Relaxed structures: R-3m Ba3P2O8(0001) on R-3m Ba3V2O8(0001)

1 cell of Ba3P2O8(0001) on 1 of Ba3V2O8(0001), with [2-1-10] along [1-210]; the film is strained by +3.1% and +3.1% in the plane and −1.8% along its normal. The learned potential PET-MAD placed the film on the substrate, for up to three pairs of terminations. DFT then relaxed up to 6 Å on each side of the interface, with the rest of the substrate held and the rest of the film rigid, and the same atoms of each slab alone.

The strained slab of R-3m Ba3P2O8(0001) alone (9 Ba, 24 O and 6 P atoms), relaxed in r2SCAN+rVV10:
39
Lattice="5.7508 0 0 -2.8754 4.9803 0 0 0 32" pbc="T T F"
Ba -2.869 4.973 6.71
O 2.875 0.195 7.098
O 1.622 2.387 7.099
O 4.147 2.377 7.101
P 2.881 1.653 7.627
Ba 0.007 3.314 9.101
O 2.88 1.651 9.171
O -2.869 4.972 9.153
P -2.869 4.973 10.698
O 0.012 1.462 11.197
O -1.598 4.234 11.198
O 1.607 4.243 11.198
Ba 2.883 1.653 11.732
Ba 0.008 3.313 13.418
O 1.296 0.7 13.954
O 4.502 0.755 13.955
O 2.85 3.504 13.957
P -2.867 4.974 14.468
Ba 2.883 1.653 15.996
O 0.009 3.314 15.989
O -2.867 4.975 16.005
P 0.008 3.313 17.525
O -1.281 2.607 18.037
O 1.265 2.551 18.039
O 0.038 4.782 18.039
Ba -2.868 4.973 18.576
Ba 2.883 1.653 20.262
O -0.025 1.844 20.801
O 1.296 4.021 20.798
O -1.249 4.075 20.799
P 0.008 3.314 21.299
O 2.889 1.651 22.808
O 0.01 3.316 22.843
Ba -2.871 4.973 22.894
P 2.882 1.652 24.353
O 1.607 0.943 24.875
O 4.132 0.903 24.883
O 2.9 3.111 24.878
Ba 0.009 3.313 25.293
